Relaxed point defects in MnAl4Ni3 (R-3m)

Each is one defect in a periodic cell, named by the atoms that it adds and removes. Nearby atoms may have rearranged, and its site needn't be the most stable one. Unless it was free, the lattice is the bulk crystal's, which may come from another functional.

One Mn vacancy (Al32Mn7Ni24, net moment 4.1 μB), relaxed in r2SCAN:
63
Lattice="4.1109 -7.1202 0 -12.3326 7.1202 0 -20.5543 11.8671 -13.4848" pbc="T T T"
Al -22.495 10.747 -12.635
Al -28.776 14.108 -12.635
Al -30.946 17.867 -12.635
Al -24.665 14.24 -12.539
Ni -28.776 16.614 -11.933
Ni -20.554 9.456 -11.818
Ni -26.688 13.073 -11.818
Ni -22.643 13.073 -11.818
Al -20.554 11.867 -10.952
Al -18.487 8.314 -10.887
Al -24.665 11.854 -10.887
Al -26.732 15.434 -10.887
Ni -16.443 7.102 -10.207
Ni -22.594 10.689 -10.207
Ni -18.515 10.689 -10.207
Ni -24.665 14.24 -10.128
Al -16.443 9.494 -9.365
Al -14.396 5.929 -9.335
Al -20.554 9.503 -9.335
Al -22.602 13.049 -9.335
Ni -12.333 4.75 -8.331
Ni -18.502 8.305 -8.331
Ni -14.385 8.305 -8.331
Ni -20.554 11.867 -8.339
Al -10.278 3.56 -7.737
Al -16.443 7.121 -7.737
Al -12.333 7.12 -7.701
Al -18.498 10.68 -7.737
Mn -8.222 2.373 -6.742
Mn -14.388 5.934 -6.742
Mn -10.277 5.934 -6.742
Mn -16.443 9.494 -6.742
Al -20.554 11.867 -5.783
Al -12.333 4.746 -5.747
Al -18.498 8.307 -5.747
Al -14.389 8.307 -5.747
Ni -10.274 3.562 -5.154
Ni -16.443 7.117 -5.154
Ni -18.502 10.682 -5.154
Ni -12.333 7.12 -5.146
Al -8.222 2.364 -4.15
Al -14.38 5.938 -4.15
Al -10.285 5.938 -4.15
Al -16.443 9.494 -4.119
Ni -8.222 4.747 -3.357
Ni -6.182 1.178 -3.278
Ni -12.333 4.765 -3.278
Ni -14.372 8.298 -3.278
Al -4.111 0.013 -2.598
Al -10.289 3.553 -2.598
Al -6.155 3.553 -2.598
Al -12.333 7.12 -2.533
Ni -2.088 -1.206 -1.667
Ni -8.222 2.411 -1.667
Ni -10.244 5.915 -1.667
Ni -4.111 2.373 -1.552
Al -8.222 4.747 -0.946
Al 0 -2.241 -0.849
Al -6.281 1.12 -0.849
Al -1.941 1.12 -0.849
Mn 2.055 -3.56 0
Mn -4.111 0 0
Mn -6.166 3.56 0
